Relaxed structures from a DFT study of an O vacancy holding one H in amorphous In-Ga-Zn oxide (In:Ga:Zn = 2:3:1)

They can include metastable forms and reference structures, such as a clean host or a free molecule. Learned potentials proposed many of the starting structures, and made any amorphous part.

A periodic cell (Ga36HIn24O101Zn12, charge +1), relaxed in r2SCAN:
174
Lattice="13.0269 0 0 0 13.0269 0 0 0 13.0269" pbc="T T T"
O 0.73 0.521 0.134
O 9.554 1.733 0.065
O 6.5 6.264 0.092
Ga 9.486 8.786 0.14
Ga 3.856 9.784 0.182
O 11.207 9.596 0.348
Ga 9.928 0.033 0.574
O 3.141 8.086 0.574
O 5.513 10.705 0.58
O 3.261 0.23 0.721
Ga 1.905 11.99 0.829
O 8.433 12.075 0.947
In 4.347 4.002 1.088
Ga 4.851 12.42 1.077
O 5.993 2.598 1.228
Zn 6.762 9.23 1.219
In 9.939 3.4 1.347
O 2.463 3.143 1.362
Ga 12.628 4.775 1.404
O 0.554 6.404 1.358
O 11.988 2.939 1.55
O 3.327 10.953 1.831
In 12.69 0.944 1.941
Ga 6.586 6.215 1.923
O 9.242 8.202 1.883
In 12.188 10.075 2.132
O 0.521 11.671 2.079
O 10.771 0.262 2.245
Zn 3.884 7.473 2.22
O 10.923 5.267 2.303
O 5.875 7.896 2.353
O 6.016 13.004 2.45
O 8.172 5.497 2.493
Ga 7.546 11.891 2.564
Ga 6.654 1.762 2.719
O 8.554 2.456 2.72
O 5.356 5.009 2.662
Ga 9.652 6.58 2.714
Ga 1.773 3.048 3.036
O 2.932 6.006 3.014
O 0.583 8.873 3.026
O 7.406 10.077 3
O 0.525 4.41 3.169
O 1.09 1.356 3.37
In 1.044 6.812 3.361
In 2.231 10.167 3.356
O 10.654 10.34 3.475
Ga 9.084 9.339 3.69
O 3.61 8.64 3.793
Ga 4.092 5.037 4.034
Zn 5.617 9.299 3.97
O 8.159 12.795 3.986
In 9.771 1.064 4.062
In 7.965 4.037 4.123
O 6.197 2.731 4.218
O 3.207 3.399 4.214
In 11.773 4.376 4.277
O 9.693 7.607 4.275
O 11.283 2.358 4.683
O 12.581 6.304 4.841
O 9.824 4.786 4.92
O 1.678 11.134 5.034
In 1.192 0.146 5.132
O 4.945 10.726 5.08
O 3.36 0.487 5.153
Zn 11.448 7.861 5.152
Zn 11.206 11.134 5.166
O 7.198 5.5 5.325
O 1.702 7.383 5.442
Ga 3.496 7.822 5.498
O 8.714 10.007 5.473
O 8.569 2.309 5.553
O 4.28 5.925 5.64
Ga 3.22 2.242 5.651
Ga 4.66 12.376 5.701
O 5.399 8.249 5.793
O 9.971 12.63 5.839
O 12.466 12.51 5.91
Zn 9.027 6.275 6.021
O 12.063 9.521 6.022
In 7.958 12.013 6.023
O 6.224 0.199 6.112
O 1.454 2.027 6.192
In 6.612 2.217 6.248
Ga 6.217 6.641 6.318
In 10.237 3.158 6.443
Ga 0.734 6.163 6.434
In 1.104 9.909 6.64
O 12.209 4.345 6.666
O 1.875 4.715 6.836
O 10.646 7.175 6.818
O 3.076 9.117 6.827
O 4.521 2.751 6.858
Ga 4.863 9.821 6.947
Ga 8.013 9.201 7.014
Ga 11.218 0.074 7.135
O 7.761 7.435 7.066
Ga 0.645 3.331 7.192
O 6.67 10.449 7.242
In 3.862 4.901 7.548
O 4.336 11.684 7.489
O 9.446 4.665 7.732
O 11.072 1.763 7.771
O 5.706 5.838 7.918
In 11.118 8.9 7.921
O 1.285 11.645 7.913
O 0.194 6.717 8.139
O 7.093 2.812 8.209
In 11.238 5.745 8.237
H 3.023 6.69 8.244
O 8.13 12.646 8.157
O 9.229 9.627 8.361
O 0.005 9.418 8.597
Zn 6.143 11.93 8.58
O 11.241 11.858 8.566
Ga 2.943 12.113 8.6
O 2.888 0.966 8.691
Ga 4.485 1.983 8.683
O 4.915 8.911 8.774
O 0.468 2.892 8.944
Ga 8.253 4.034 8.965
O 3.954 3.649 9.228
Ga 12.958 11.494 9.184
O 5.596 0.7 9.259
Ga 3.643 7.707 9.321
Zn 11.218 2.551 9.523
Ga 6.375 6.425 9.53
In 9.245 11.453 9.505
In 7.623 1.174 9.598
O 10.795 7.434 9.568
Ga 0.469 7.854 9.619
Ga 1.478 1.554 9.7
O 9.264 2.708 9.915
O 11.52 4.683 9.994
O 0.388 0.116 10.127
O 7.198 7.968 10.133
O 7.636 5.255 10.18
Zn 9.123 8.318 10.206
O 2.176 8.476 10.183
O 6.736 10.923 10.217
O 3.128 11.318 10.172
Ga 5.918 9.316 10.322
O 4.656 6.431 10.372
O 10.047 10.046 10.886
Ga 1.93 10.226 10.902
O 0.059 10.655 10.89
O 1.674 5.422 10.951
O 8.589 12.827 10.962
In 0.197 3.897 11.053
In 3.479 4.41 11.069
O 1.865 2.529 11.227
O 11.911 2.185 11.282
O 7.137 2.41 11.339
In 11.285 6.326 11.427
O 13.011 7.56 11.38
Ga 12.556 0.562 11.735
Ga 8.9 2.769 11.74
O 4.773 8.928 11.719
Ga 11.497 10.579 11.838
Zn 8.069 5.821 12.099
O 9.528 7.26 12.082
O 4.331 2.859 12.248
In 7.269 11.614 12.168
Zn 4.862 7.046 12.331
O 11.27 12.375 12.417
Ga 5.88 1.887 12.52
O 5.839 0.083 12.628
O 9.206 4.343 12.64
O 12.29 4.927 12.623
In 1.639 6.732 12.641
O 2.205 10.543 12.663
O 7.901 9.598 12.768
Zn 2.53 1.802 12.911
O 3.636 5.552 12.877

A periodic cell (Ga36HIn24O101Zn12, charge +1), relaxed in HSE06:
174
Lattice="13.0269 0 0 0 13.0269 0 0 0 13.0269" pbc="T T T"
O 0.737 0.533 0.144
O 9.55 1.729 0.057
O 6.515 6.292 0.101
Ga 9.488 8.783 0.149
Ga 3.83 9.761 0.192
O 11.204 9.606 0.342
Ga 9.939 0.044 0.588
O 3.143 8.042 0.557
O 5.468 10.697 0.609
O 3.268 0.17 0.724
Ga 1.905 11.94 0.856
O 8.443 12.085 0.936
Ga 4.889 12.432 1.043
In 4.353 3.977 1.084
O 6.002 2.593 1.213
Zn 6.754 9.255 1.226
In 9.943 3.383 1.338
O 2.497 3.105 1.389
Ga 12.605 4.773 1.402
O 0.562 6.38 1.358
O 11.981 2.935 1.536
O 3.249 10.872 1.846
In 12.694 0.937 1.937
Ga 6.573 6.222 1.927
O 9.26 8.201 1.886
O 0.466 11.679 2.044
In 12.189 10.059 2.126
Zn 3.875 7.461 2.224
O 10.771 0.299 2.252
O 10.905 5.261 2.307
O 5.866 7.904 2.358
O 6.041 13.018 2.425
O 8.151 5.524 2.527
O 5.332 5.015 2.646
Ga 7.565 11.903 2.557
Ga 6.668 1.778 2.711
O 8.559 2.479 2.72
Ga 9.644 6.584 2.723
Ga 1.77 3.042 3.045
O 2.919 5.995 3.018
O 0.568 8.851 3.024
O 7.425 10.092 2.996
O 0.51 4.389 3.161
O 1.073 1.354 3.375
In 1.04 6.792 3.362
In 2.217 10.117 3.4
O 10.672 10.338 3.474
Ga 9.095 9.354 3.692
O 3.596 8.608 3.811
Ga 4.079 5.031 4.033
Zn 5.594 9.287 3.979
O 8.175 12.809 3.976
In 9.769 1.088 4.065
In 7.971 4.048 4.133
O 6.216 2.736 4.215
O 3.198 3.394 4.227
In 11.767 4.387 4.27
O 9.7 7.624 4.273
O 11.266 2.388 4.689
O 12.578 6.3 4.822
O 9.829 4.795 4.926
O 1.634 11.132 5.027
In 1.198 0.15 5.126
O 4.917 10.719 5.082
O 3.359 0.482 5.172
Zn 11.463 7.863 5.154
Zn 11.22 11.146 5.166
O 7.207 5.495 5.344
O 1.711 7.308 5.441
Ga 3.482 7.795 5.512
O 8.71 10.034 5.468
O 8.57 2.33 5.55
O 4.291 5.904 5.64
Ga 3.221 2.239 5.662
Ga 4.665 12.371 5.709
O 5.376 8.238 5.808
O 9.979 12.65 5.832
O 12.471 12.541 5.901
Zn 9.034 6.302 6.008
O 12.069 9.529 6.032
In 7.973 12.029 6.012
O 6.234 0.198 6.083
O 1.459 2.021 6.2
In 6.618 2.209 6.24
Ga 6.224 6.645 6.319
In 10.233 3.18 6.437
Ga 0.724 6.118 6.441
O 12.256 4.377 6.668
In 1.093 9.936 6.661
O 10.664 7.171 6.821
O 3.047 9.121 6.803
O 4.529 2.74 6.863
O 1.9 4.699 6.875
Ga 4.844 9.818 6.944
O 7.765 7.465 7.032
Ga 8.011 9.227 7.009
Ga 11.226 0.107 7.119
Ga 0.661 3.324 7.207
O 6.656 10.453 7.228
O 4.327 11.685 7.49
In 3.881 4.903 7.557
O 11.072 1.793 7.754
O 9.477 4.66 7.752
O 5.712 5.85 7.919
In 11.119 8.889 7.913
O 1.281 11.651 7.928
O 0.198 6.72 8.139
O 8.133 12.64 8.142
O 7.13 2.809 8.186
In 11.25 5.754 8.244
H 3.021 6.695 8.227
O 9.247 9.647 8.339
O 13.014 9.425 8.593
Zn 6.15 11.916 8.585
O 11.251 11.908 8.561
Ga 2.942 12.123 8.605
O 2.887 0.974 8.716
Ga 4.481 1.982 8.682
O 4.893 8.928 8.775
O 0.467 2.884 8.952
Ga 8.265 4.035 8.966
O 5.612 0.71 9.229
O 3.98 3.654 9.237
Ga 12.951 11.515 9.193
Ga 3.641 7.706 9.32
Zn 11.217 2.563 9.52
Ga 6.371 6.427 9.537
In 9.279 11.474 9.472
In 7.627 1.177 9.576
O 10.8 7.445 9.563
Ga 0.468 7.866 9.607
Ga 1.474 1.558 9.72
O 9.263 2.71 9.924
O 11.532 4.704 9.998
O 0.393 0.12 10.146
O 7.194 7.977 10.113
O 7.635 5.255 10.172
Zn 9.126 8.34 10.207
O 2.171 8.492 10.152
O 6.709 10.919 10.232
O 3.102 11.335 10.176
Ga 5.9 9.311 10.327
O 4.655 6.443 10.362
O 10.048 10.078 10.869
Ga 1.92 10.228 10.896
O 0.046 10.658 10.882
O 8.589 12.823 10.918
O 1.672 5.392 10.992
In 0.18 3.896 11.071
In 3.452 4.354 11.082
O 1.858 2.532 11.243
O 11.921 2.186 11.275
O 7.134 2.395 11.322
In 11.304 6.351 11.417
O 0.008 7.547 11.368
Ga 8.885 2.764 11.742
O 4.775 8.922 11.733
Ga 12.565 0.572 11.75
Ga 11.489 10.596 11.839
Zn 8.077 5.825 12.102
O 9.545 7.269 12.075
In 7.309 11.616 12.143
O 4.322 2.816 12.253
Zn 4.859 7.026 12.322
O 11.275 12.389 12.426
Ga 5.888 1.878 12.507
O 5.875 0.073 12.609
O 12.263 4.938 12.624
O 9.169 4.323 12.664
In 1.641 6.708 12.651
O 2.194 10.521 12.654
O 7.913 9.617 12.783
Zn 2.523 1.767 12.936
O 3.659 5.506 12.862

A periodic cell (Ga36HIn24O101Zn12, charge -1), relaxed in r2SCAN:
174
Lattice="13.0269 0 0 0 13.0269 0 0 0 13.0269" pbc="T T T"
O 0.773 0.551 0.047
O 9.518 1.732 0.036
O 6.48 6.224 0.049
Ga 9.569 8.769 0.247
Ga 3.876 9.767 0.216
O 11.263 9.63 0.453
Ga 9.915 0.04 0.564
O 3.13 8.074 0.551
O 5.549 10.684 0.608
O 3.255 0.266 0.781
Ga 1.917 11.996 0.858
O 8.41 12.093 0.923
In 4.335 3.985 1.082
Ga 4.822 12.391 1.119
O 5.988 2.582 1.193
Zn 6.797 9.21 1.205
O 2.442 3.144 1.35
In 10.012 3.381 1.298
Ga 12.628 4.789 1.442
O 0.581 6.393 1.383
O 12.073 2.908 1.473
O 3.355 10.985 1.833
In 12.714 0.913 1.872
Ga 6.632 6.203 1.877
O 9.374 8.175 1.977
O 0.43 11.784 1.968
Zn 3.916 7.387 2.133
O 10.757 0.322 2.219
O 10.859 5.164 2.223
O 5.918 7.874 2.295
In 12.377 10.014 2.254
O 6.035 13.014 2.432
O 5.411 4.984 2.629
O 8.188 5.573 2.571
Ga 7.549 11.892 2.551
Ga 6.682 1.768 2.681
O 8.556 2.485 2.674
O 2.962 5.931 2.937
Ga 9.767 6.554 2.888
Ga 1.755 3.061 3.029
O 7.442 10.074 3.001
O 0.924 8.992 3.106
O 0.535 4.421 3.212
O 1.084 1.363 3.345
In 1.098 6.848 3.404
O 10.729 10.317 3.496
In 2.68 10.272 3.631
O 3.735 8.485 3.727
Ga 9.124 9.339 3.695
O 8.201 12.826 3.94
In 9.802 1.135 4.015
Ga 4.126 5.006 3.99
Zn 5.687 9.278 3.966
In 7.981 4.053 4.089
O 12.174 6.643 4.084
O 6.203 2.717 4.182
O 3.233 3.378 4.184
In 11.839 4.547 4.364
O 9.526 7.641 4.411
O 4.704 10.888 4.533
O 11.294 2.448 4.638
O 9.835 4.848 4.877
O 1.525 11.227 4.99
In 1.126 0.251 5.134
O 3.313 0.476 5.208
Zn 11.462 7.967 5.181
Zn 11.138 11.213 5.188
Ga 3.563 7.692 5.399
O 8.589 2.318 5.513
O 1.899 6.87 5.465
O 8.686 10.113 5.475
Ga 3.234 2.24 5.63
O 7.242 5.255 5.563
O 4.458 5.83 5.6
Ga 4.643 12.316 5.622
O 5.467 8.242 5.756
O 9.989 12.73 5.826
In 7.994 12.096 5.981
O 12.477 12.568 6.019
O 6.198 0.171 6.053
O 1.458 2.177 6.149
Zn 9.092 6.26 6.079
O 11.828 9.648 6.121
In 6.633 2.217 6.199
Ga 6.29 6.612 6.275
In 10.26 3.185 6.403
O 3.129 9.196 6.458
O 12.203 4.369 6.605
In 0.992 9.958 6.551
O 4.551 2.689 6.85
O 10.774 7.12 6.822
O 7.809 7.466 6.995
H 0.809 8.278 7.01
Ga 7.973 9.243 6.968
Ga 4.795 9.675 7.081
Ga 11.194 0.123 7.191
Ga 0.702 3.504 7.188
O 6.539 10.405 7.161
O 2.045 4.774 7.268
Ga 1.673 6.672 7.361
O 4.276 11.603 7.384
In 4.084 4.759 7.543
O 9.493 4.67 7.742
O 10.939 1.794 7.804
O 5.737 5.911 7.921
In 10.996 8.841 7.975
O 1.242 11.488 7.995
O 8.101 12.587 8.132
O 7.117 2.789 8.169
In 11.356 5.709 8.238
O 9.116 9.621 8.394
Zn 6.141 11.865 8.539
Ga 2.91 12.068 8.542
O 2.846 0.933 8.622
O 0.236 6.641 8.578
O 11.182 11.937 8.628
Ga 4.469 1.893 8.684
O 4.737 8.842 8.797
O 0.399 2.892 8.887
Ga 8.26 4.038 8.932
O 12.685 9.484 8.928
Ga 3.386 7.545 9.139
O 5.596 0.615 9.208
O 4.143 3.575 9.287
Ga 12.871 11.421 9.25
Zn 11.18 2.577 9.537
In 9.256 11.433 9.527
In 7.609 1.154 9.565
Ga 1.423 1.562 9.62
Ga 6.3 6.402 9.588
O 10.662 7.34 9.603
O 9.211 2.697 9.925
Ga 0.321 7.991 9.854
O 11.483 4.633 10.016
O 0.357 0.122 10.052
O 7.118 7.956 10.141
O 3.198 11.332 10.131
O 7.59 5.225 10.17
O 6.657 10.867 10.206
O 4.533 6.392 10.314
Zn 9.064 8.31 10.3
O 2.104 8.519 10.258
Ga 5.799 9.276 10.299
O 10.102 10.035 10.903
Ga 1.984 10.286 10.915
O 8.521 12.788 10.94
O 1.642 5.399 11.012
O 1.87 2.528 11.145
In 0.169 3.877 11.078
In 3.44 4.372 11.051
O 0.123 10.795 11.057
O 11.907 2.16 11.271
O 7.07 2.354 11.318
In 11.225 6.275 11.453
O 12.901 7.594 11.584
Ga 12.563 0.53 11.69
Ga 8.813 2.768 11.739
O 4.799 8.906 11.779
Ga 11.523 10.572 11.919
Zn 8.065 5.821 12.085
O 9.506 7.268 12.141
In 7.225 11.568 12.165
O 4.281 2.82 12.253
Zn 4.814 7.015 12.293
O 11.243 12.397 12.404
Ga 5.82 1.833 12.509
O 5.779 0.031 12.619
O 9.179 4.334 12.612
O 12.254 4.906 12.647
In 1.612 6.733 12.667
O 2.303 10.604 12.662
O 7.989 9.588 12.809
Zn 2.493 1.797 12.887
O 3.644 5.523 12.864

A periodic cell (Ga36HIn24O101Zn12, charge -1), relaxed in HSE06:
174
Lattice="13.0269 0 0 0 13.0269 0 0 0 13.0269" pbc="T T T"
O 9.521 1.729 0.038
O 0.765 0.562 0.061
O 6.496 6.239 0.061
Ga 9.568 8.767 0.241
Ga 3.866 9.748 0.211
O 11.262 9.632 0.444
O 3.127 8.048 0.542
Ga 9.925 0.046 0.576
O 5.525 10.673 0.613
O 3.26 0.231 0.765
Ga 1.92 11.972 0.865
O 8.42 12.098 0.918
In 4.34 3.964 1.072
Ga 4.835 12.381 1.109
O 5.988 2.577 1.187
Zn 6.796 9.224 1.211
In 10.001 3.38 1.298
O 2.471 3.119 1.372
Ga 12.601 4.794 1.447
O 0.583 6.377 1.389
O 12.05 2.912 1.465
O 3.329 10.959 1.837
In 12.712 0.925 1.872
Ga 6.612 6.203 1.887
O 0.416 11.78 1.946
O 9.365 8.173 1.966
Zn 3.903 7.391 2.147
O 10.765 0.337 2.226
O 10.837 5.171 2.226
In 12.372 10.021 2.24
O 5.908 7.879 2.299
O 6.05 13.021 2.418
Ga 7.562 11.902 2.546
O 5.364 4.998 2.613
O 8.159 5.575 2.592
Ga 6.685 1.778 2.678
O 8.555 2.496 2.679
Ga 9.735 6.555 2.874
Ga 1.751 3.057 3.035
O 2.933 5.954 2.971
O 7.456 10.087 2.996
O 0.903 8.994 3.094
O 0.511 4.394 3.201
O 1.071 1.361 3.348
In 1.086 6.864 3.408
O 10.737 10.312 3.487
In 2.67 10.266 3.632
O 3.717 8.489 3.741
Ga 9.129 9.348 3.689
O 8.215 12.832 3.935
In 9.799 1.147 4.016
Ga 4.1 5.013 3.995
Zn 5.671 9.28 3.972
In 7.991 4.054 4.108
O 12.2 6.622 4.113
O 6.221 2.718 4.188
O 3.223 3.379 4.195
In 11.838 4.547 4.373
O 9.542 7.649 4.392
O 4.694 10.896 4.521
O 11.271 2.462 4.639
O 9.838 4.845 4.886
O 1.526 11.225 4.986
In 1.138 0.25 5.129
O 3.316 0.476 5.224
Zn 11.463 7.956 5.184
Zn 11.148 11.21 5.186
Ga 3.557 7.699 5.413
O 8.585 2.328 5.517
O 7.25 5.295 5.537
O 1.891 6.891 5.492
O 8.671 10.121 5.47
Ga 3.236 2.24 5.636
O 4.448 5.827 5.603
Ga 4.643 12.306 5.628
O 5.458 8.238 5.758
O 9.994 12.73 5.821
O 6.208 0.157 6.032
In 8.007 12.1 5.973
O 12.481 12.591 5.996
Zn 9.088 6.275 6.069
O 11.829 9.646 6.121
O 1.464 2.171 6.151
In 6.637 2.192 6.198
Ga 6.287 6.62 6.276
In 10.256 3.191 6.403
O 3.138 9.201 6.471
O 12.211 4.362 6.608
In 1.004 9.968 6.55
O 10.77 7.119 6.829
O 4.557 2.687 6.853
O 7.803 7.483 6.986
H 0.804 8.321 7.045
Ga 7.975 9.255 6.97
Ga 4.796 9.67 7.098
Ga 11.205 0.137 7.173
Ga 0.708 3.496 7.19
O 6.533 10.399 7.167
O 2.059 4.758 7.272
Ga 1.691 6.65 7.37
O 4.274 11.604 7.389
In 4.093 4.755 7.546
O 10.94 1.802 7.792
O 9.51 4.658 7.756
O 5.736 5.91 7.916
In 11.005 8.837 7.963
O 1.237 11.49 7.995
O 8.103 12.579 8.122
O 7.143 2.778 8.153
In 11.363 5.711 8.233
O 9.137 9.633 8.379
Ga 2.904 12.073 8.54
O 2.845 0.935 8.639
O 0.238 6.658 8.555
Zn 6.149 11.857 8.551
O 11.193 11.965 8.62
Ga 4.462 1.893 8.685
O 4.744 8.839 8.809
O 0.406 2.885 8.885
Ga 8.268 4.03 8.935
O 12.657 9.493 8.947
Ga 3.396 7.55 9.147
O 5.608 0.628 9.185
O 4.142 3.575 9.289
Ga 12.869 11.427 9.251
Zn 11.181 2.587 9.529
In 9.283 11.445 9.502
In 7.612 1.151 9.552
Ga 1.418 1.564 9.633
Ga 6.303 6.399 9.582
O 10.676 7.343 9.597
Ga 0.328 8.002 9.838
O 9.21 2.693 9.935
O 11.505 4.65 10.012
O 0.362 0.121 10.066
O 7.124 7.95 10.134
O 3.173 11.347 10.131
O 7.585 5.217 10.162
O 2.102 8.538 10.228
O 6.633 10.862 10.226
O 4.54 6.39 10.307
Zn 9.078 8.319 10.292
Ga 5.804 9.263 10.314
O 10.099 10.058 10.894
Ga 1.974 10.291 10.913
O 8.515 12.775 10.905
O 1.645 5.378 11.044
In 0.16 3.878 11.093
In 3.432 4.348 11.055
O 0.116 10.799 11.056
O 1.861 2.531 11.153
O 11.921 2.161 11.258
O 7.072 2.329 11.314
In 11.249 6.295 11.438
O 12.93 7.582 11.568
Ga 12.568 0.536 11.698
Ga 8.804 2.755 11.745
O 4.804 8.889 11.789
Ga 11.516 10.585 11.917
Zn 8.073 5.819 12.086
O 9.526 7.268 12.132
O 4.281 2.797 12.249
In 7.245 11.569 12.153
Zn 4.822 6.992 12.289
O 11.246 12.407 12.409
Ga 5.822 1.819 12.506
O 5.8 0.019 12.623
O 9.145 4.313 12.633
O 12.243 4.919 12.647
In 1.607 6.713 12.681
O 2.301 10.589 12.658
O 7.996 9.601 12.815
Zn 2.493 1.782 12.898
O 3.659 5.492 12.856

A periodic cell (Ga36HIn24O101Zn12, charge +1), relaxed in r2SCAN:
174
Lattice="13.0269 0 0 0 13.0269 0 0 0 13.0269" pbc="T T T"
O 0.734 0.485 0.131
O 9.553 1.716 0.085
Ga 9.488 8.769 0.147
Ga 3.847 9.718 0.15
O 6.554 6.256 0.154
O 11.203 9.589 0.325
O 5.5 10.647 0.541
Ga 9.93 0.016 0.584
O 3.154 8.021 0.587
O 3.265 0.167 0.709
Ga 1.911 11.932 0.797
O 8.448 12.033 0.939
Ga 4.858 12.363 1.066
In 4.365 3.934 1.152
Zn 6.75 9.19 1.215
O 6.032 2.566 1.264
O 2.471 3.092 1.398
In 9.938 3.385 1.372
Ga 12.637 4.757 1.411
O 0.568 6.387 1.372
O 11.995 2.928 1.534
O 3.326 10.889 1.801
In 12.701 0.939 1.934
O 9.244 8.175 1.883
Ga 6.591 6.186 1.984
In 12.165 10.069 2.113
O 0.546 11.623 2.072
O 10.791 0.241 2.248
O 10.937 5.255 2.308
Zn 3.885 7.454 2.254
O 5.871 7.875 2.382
O 8.187 5.45 2.494
O 6.011 12.953 2.452
Ga 7.559 11.867 2.553
O 8.573 2.436 2.74
O 5.333 5.003 2.71
Ga 9.65 6.551 2.718
Ga 6.673 1.708 2.757
O 0.546 8.869 3.027
O 7.391 10.057 3.001
Ga 1.774 3.032 3.074
O 2.924 6.031 3.104
O 0.525 4.394 3.18
In 2.186 10.176 3.329
O 1.074 1.341 3.385
In 1.029 6.824 3.363
O 10.62 10.346 3.435
Ga 9.072 9.318 3.678
O 3.596 8.673 3.797
Zn 5.605 9.313 3.962
O 8.164 12.796 3.964
In 9.777 1.064 4.058
In 7.956 4.018 4.146
Ga 4.083 5.036 4.109
O 6.214 2.707 4.228
O 3.21 3.396 4.241
In 11.776 4.368 4.29
O 9.675 7.59 4.269
O 11.292 2.348 4.687
O 12.577 6.308 4.836
O 9.819 4.782 4.917
O 1.709 11.132 5.043
O 3.336 0.505 5.147
Zn 11.423 7.848 5.134
O 4.91 10.736 5.088
Zn 11.152 11.135 5.135
In 1.194 0.16 5.156
O 7.185 5.572 5.247
O 1.662 7.485 5.458
Ga 3.49 7.807 5.457
O 8.741 9.994 5.465
O 8.572 2.305 5.569
Ga 3.235 2.265 5.704
O 4.261 5.982 5.686
Ga 4.648 12.411 5.689
O 5.377 8.278 5.805
O 9.972 12.637 5.829
O 12.477 12.466 5.915
Zn 8.997 6.282 6.001
O 12.01 9.524 5.97
In 7.96 12.014 6.02
O 6.239 0.184 6.061
O 1.452 2.058 6.205
In 6.616 2.2 6.28
Ga 6.171 6.616 6.322
In 10.245 3.156 6.446
Ga 0.711 6.207 6.417
In 1.012 9.953 6.607
O 12.197 4.351 6.67
O 4.591 2.633 6.849
O 1.855 4.781 6.825
O 10.616 7.171 6.807
O 3.033 9.092 6.928
Ga 4.934 9.881 6.897
Ga 8.005 9.194 7
Ga 11.226 0.079 7.119
O 7.727 7.432 7.075
Ga 0.662 3.377 7.202
O 6.715 10.497 7.206
O 4.342 11.704 7.48
O 9.469 4.665 7.725
O 11.095 1.763 7.762
In 3.623 5.402 7.89
O 5.758 5.792 7.938
In 11.06 8.912 7.874
O 1.298 11.639 7.926
O 0.177 6.773 8.118
O 7.146 2.813 8.233
In 11.24 5.759 8.235
O 8.104 12.667 8.16
O 9.198 9.637 8.36
O 12.936 9.482 8.548
Ga 4.464 2.054 8.644
Ga 3.298 8.05 8.557
O 11.218 11.887 8.559
Zn 6.121 11.959 8.61
Ga 2.956 12.149 8.601
O 2.874 0.994 8.67
O 4.904 8.978 8.692
O 0.469 2.916 8.955
Ga 8.322 4.007 8.981
O 3.843 3.704 9.181
Ga 12.934 11.507 9.168
O 5.563 0.753 9.263
Zn 11.249 2.526 9.521
Ga 6.55 6.413 9.454
In 9.238 11.475 9.485
In 7.594 1.185 9.622
O 10.844 7.477 9.57
Ga 0.381 7.931 9.602
Ga 1.478 1.561 9.693
O 9.304 2.674 9.936
O 2.114 8.625 9.916
O 11.534 4.709 9.998
O 0.366 0.134 10.109
H 4.253 6.592 10.12
O 7.199 7.999 10.096
O 7.812 5.294 10.174
Zn 9.133 8.341 10.219
O 6.654 10.898 10.22
O 3.136 11.406 10.202
Ga 5.835 9.276 10.288
O 4.964 6.095 10.561
Ga 1.933 10.263 10.847
O 10.028 10.072 10.876
O 0.045 10.669 10.872
In 0.211 3.904 11.043
O 1.74 5.385 10.959
O 8.557 12.81 10.959
In 3.475 4.246 11.136
O 1.87 2.502 11.248
O 11.923 2.196 11.295
O 7.155 2.429 11.371
In 11.315 6.339 11.428
O 0.042 7.555 11.374
Ga 12.558 0.564 11.733
O 4.747 8.814 11.703
Ga 8.934 2.76 11.753
Ga 11.485 10.59 11.823
Zn 8.1 5.805 12.132
O 9.55 7.26 12.07
In 7.269 11.561 12.152
O 4.34 2.755 12.313
Zn 4.893 6.978 12.435
O 11.268 12.379 12.414
O 5.872 0.045 12.648
Ga 5.929 1.845 12.559
O 12.347 4.951 12.622
O 2.195 10.474 12.629
O 9.247 4.333 12.656
In 1.661 6.663 12.656
O 7.899 9.562 12.772
Zn 2.527 1.751 12.942
O 3.65 5.469 12.924
